Relaxed point defects in Ge2S3 (P-31m)

Each is one defect in a periodic cell, named by the atoms that it adds and removes. Nearby atoms may have rearranged, and its site needn't be the most stable one. Unless it was free, the lattice is the bulk crystal's, which may come from another functional.

One Ge vacancy (Ge23S36), relaxed in r2SCAN:
59
Lattice="-9.3275 -5.3852 0 9.3275 -5.3852 0 -18.655 0 15.5581" pbc="T T T"
S 1.482 -7.255 0.697
Ge -6.538 -3.699 0.795
Ge -6.608 -7.312 1.174
Ge -0.317 -4.129 1.208
Ge -3.368 -1.843 1.262
Ge -3.257 -8.714 1.446
S -7.711 -5.406 1.689
S 1.754 -3.756 2.068
S -1.342 -2.326 2.1
S -4.663 -7.169 2.238
S -4.806 -3.334 2.159
S -1.32 -7.759 2.285
S -1.583 -5.719 2.403
S 5.449 -5.303 2.364
S -8.139 -3.432 5.648
S -8.13 -7.118 5.715
S -5.102 -5.294 5.674
S 1.113 -5.292 5.72
S -5.022 -1.71 5.743
S -5.028 -8.883 5.769
S -11.26 -5.28 5.791
S -1.938 -3.466 5.771
S -1.975 -7.077 5.866
Ge -9.193 -8.873 6.595
Ge -12.297 -7.071 6.626
Ge -6.075 -7.089 6.586
Ge -6.095 -3.495 6.554
Ge -9.196 -1.709 6.599
Ge -12.309 -3.514 6.659
Ge -9.185 -8.886 9.037
Ge -6.076 -7.091 9.036
Ge -6.094 -3.506 9.001
Ge -9.178 -1.716 9.041
Ge -12.303 -7.097 9.069
Ge -12.309 -3.522 9.1
S -13.352 -8.915 9.835
S -16.434 -7.105 9.875
S -10.248 -7.143 9.94
S -19.539 -5.302 9.857
S -7.116 -5.295 9.863
S -16.45 -3.482 9.893
S -10.239 -3.464 9.944
S -13.365 -1.747 9.947
S -13.28 -5.321 10.007
S -17.47 -9.134 13.078
S -17.692 -5.508 13.208
S -14.454 -7.39 13.254
S -23.809 -5.779 13.313
S -20.832 -3.637 13.474
S -17.7 -2.081 13.496
S -14.376 -3.769 13.568
S -11.321 -5.432 13.825
S -20.442 -7.247 13.931
Ge -15.431 -9.275 13.983
Ge -18.219 -7.417 14.26
Ge -18.761 -3.894 14.301
Ge -15.618 -2.058 14.308
Ge -12.521 -7.246 14.368
Ge -12.378 -3.611 14.583
